Relaxed structures: Fm-3m GeTe(100) on F-43m SiC(110)

3 cells of GeTe(100) on 4 of SiC(110), with [001] along [1-10]; the film is strained by +3.5% and −2.4% in the plane and +0.1% along its normal. The learned potential PET-MAD placed the film on the substrate, for up to three pairs of terminations. DFT then relaxed up to 6 Å on each side of the interface, with the rest of the substrate held and the rest of the film rigid, and the same atoms of each slab alone.

The interface (48 C, 24 Ge, 48 Si and 24 Te atoms), relaxed in r2SCAN+rVV10:
144
Lattice="-6.1523 0 0 -3.0762 -8.7007 0 0 0 53.76" pbc="T T F"
C -6.155 -7.572 6.782
C -3.079 -7.572 6.782
C -6.155 -3.221 6.782
C -3.079 -3.221 6.782
Si -7.694 -6.748 7.019
Si -4.618 -6.748 7.019
Si -4.618 -2.398 7.019
Si -1.542 -2.398 7.019
Si -6.154 -8.698 8.251
Si -3.077 -8.698 8.251
C -7.692 -5.41 8.289
C -4.616 -5.41 8.289
Si -6.153 -4.348 8.251
Si -3.077 -4.348 8.251
C -4.616 -1.059 8.289
C -1.54 -1.059 8.289
C -6.154 -7.616 9.833
C -3.078 -7.616 9.833
C -6.154 -3.266 9.833
C -3.078 -3.266 9.833
Si -7.692 -6.528 9.86
Si -4.616 -6.528 9.86
Si -4.616 -2.178 9.86
Si -1.539 -2.178 9.86
Si -6.153 -8.698 11.374
Si -3.077 -8.698 11.374
C -7.692 -5.434 11.378
C -4.616 -5.434 11.378
Si -6.153 -4.348 11.374
Si -3.077 -4.348 11.374
C -4.616 -1.084 11.378
C -1.54 -1.084 11.378
C -6.152 -7.613 12.913
C -3.076 -7.613 12.913
Si -7.69 -6.526 12.913
Si -4.614 -6.526 12.913
C -6.152 -3.263 12.913
C -3.076 -3.263 12.913
Si -4.614 -2.175 12.913
Si -1.538 -2.175 12.913
C -7.69 -5.438 14.451
C -4.614 -5.438 14.451
Si -6.152 -4.35 14.451
Si -3.076 -4.35 14.451
C -4.614 -1.088 14.451
C -1.538 -1.088 14.451
Si -3.076 0 14.451
Si 0 0 14.451
C -6.152 -7.613 15.989
C -3.076 -7.613 15.989
Si -7.69 -6.526 15.989
Si -4.614 -6.526 15.989
C -6.152 -3.263 15.989
C -3.076 -3.263 15.989
Si -4.614 -2.175 15.989
Si -1.538 -2.175 15.989
C -7.69 -5.438 17.527
C -4.614 -5.438 17.527
Si -6.152 -4.35 17.527
Si -3.076 -4.35 17.527
C -4.614 -1.088 17.527
C -1.538 -1.088 17.527
Si -3.076 0 17.527
Si 0 0 17.527
C -3.074 -3.261 19.048
C -6.15 -7.615 19.077
C -3.077 -7.61 19.066
Si -7.688 -6.526 19.073
Si -4.615 -6.527 19.058
C -6.153 -3.263 19.077
Si -4.612 -2.176 19.055
Si -1.538 -2.169 19.076
C -7.691 -5.444 20.621
C -4.61 -5.443 20.594
Si -6.155 -4.359 20.614
Si -3.068 -4.353 20.57
C -4.616 -1.083 20.58
C -1.532 -1.08 20.634
Si -6.142 0 20.599
Si -3.081 0 20.62
Si -4.596 -6.552 22.113
C -3.075 -3.238 22.053
Si -4.616 -2.179 22.098
C -6.164 -7.581 22.183
C -3.05 -7.629 22.155
Si -7.704 -6.494 22.204
C -6.141 -3.264 22.17
Si -1.54 -2.176 22.189
C -4.576 -5.451 23.603
Si -3.119 -4.274 23.593
C -4.595 -1.146 23.644
C -7.72 -5.341 23.717
Si -6.137 -4.408 23.672
C -1.564 -1.065 23.727
Si -0.021 -0.056 23.674
Si -3.114 -0.035 23.659
Ge -3.8 -2.474 25.075
Te -4.149 -6.769 25.296
Ge -7.915 -5.676 25.763
Ge -1.649 -1.39 25.868
Te -5.923 -3.529 26.103
Te -7.105 -8.183 26.238
Te -3.666 -7.981 29.131
Ge -6.414 -7.96 29.175
Te -3.666 -2.183 29.179
Te -6.767 -5.104 29.274
Ge -3.355 -5.063 29.306
Ge -6.442 -2.143 29.324
Te -6.736 -7.974 32.106
Ge -3.659 -7.974 32.106
Ge -6.736 -5.074 32.106
Te -3.659 -5.074 32.106
Te -6.736 -2.174 32.106
Ge -3.659 -2.174 32.106
Ge -6.736 -7.974 35.082
Te -3.659 -7.974 35.082
Te -6.736 -5.074 35.082
Ge -3.659 -5.074 35.082
Ge -6.736 -2.174 35.082
Te -3.659 -2.174 35.082
Te -6.736 -7.974 38.058
Ge -3.659 -7.974 38.058
Ge -6.736 -5.074 38.058
Te -3.659 -5.074 38.058
Te -6.736 -2.174 38.058
Ge -3.659 -2.174 38.058
Ge -6.736 -7.974 41.034
Te -3.659 -7.974 41.034
Te -6.736 -5.074 41.034
Ge -3.659 -5.074 41.034
Ge -6.736 -2.174 41.034
Te -3.659 -2.174 41.034
Te -6.603 -7.978 44.061
Te -3.526 -5.078 44.061
Te -6.603 -2.178 44.061
Ge -3.772 -7.967 44.157
Ge -6.848 -5.067 44.157
Ge -3.772 -2.167 44.157
Ge -6.916 -7.966 46.837
Ge -3.84 -5.066 46.837
Ge -6.916 -2.166 46.837
Te -3.496 -7.978 47.014
Te -6.572 -5.077 47.014
Te -3.496 -2.177 47.014

The strained slab of Fm-3m GeTe(100) alone (24 Ge and 24 Te atoms), relaxed in r2SCAN+rVV10:
48
Lattice="-6.1523 0 0 -3.0762 -8.7007 0 0 0 34.56" pbc="T T F"
Te -6.564 -7.936 6.827
Te -3.488 -5.035 6.827
Te -6.565 -2.135 6.827
Ge -3.8 -8.037 7.028
Ge -6.876 -5.137 7.028
Ge -3.8 -2.236 7.028
Ge -6.832 -8.016 9.665
Ge -3.756 -5.115 9.665
Ge -6.832 -2.215 9.665
Te -3.515 -7.952 9.79
Te -6.591 -5.052 9.79
Te -3.515 -2.152 9.79
Te -6.687 -7.996 12.819
Ge -3.611 -7.996 12.819
Ge -6.687 -5.096 12.819
Te -3.611 -5.096 12.819
Te -6.687 -2.196 12.819
Ge -3.611 -2.196 12.819
Ge -6.687 -7.996 15.795
Te -3.611 -7.996 15.795
Te -6.687 -5.096 15.795
Ge -3.611 -5.096 15.795
Ge -6.687 -2.196 15.795
Te -3.611 -2.196 15.795
Te -6.687 -7.996 18.772
Ge -3.611 -7.996 18.772
Ge -6.687 -5.096 18.772
Te -3.611 -5.096 18.772
Te -6.687 -2.196 18.772
Ge -3.611 -2.196 18.772
Ge -6.687 -7.996 21.748
Te -3.611 -7.996 21.748
Te -6.687 -5.096 21.748
Ge -3.611 -5.096 21.748
Ge -6.687 -2.196 21.748
Te -3.611 -2.196 21.748
Te -6.554 -8 24.775
Te -3.478 -5.1 24.775
Te -6.554 -2.2 24.775
Ge -3.724 -7.989 24.871
Ge -6.8 -5.088 24.871
Ge -3.724 -2.188 24.871
Ge -6.868 -7.988 27.551
Ge -3.792 -5.088 27.551
Ge -6.868 -2.187 27.551
Te -3.447 -8 27.728
Te -6.523 -5.099 27.728
Te -3.447 -2.199 27.728
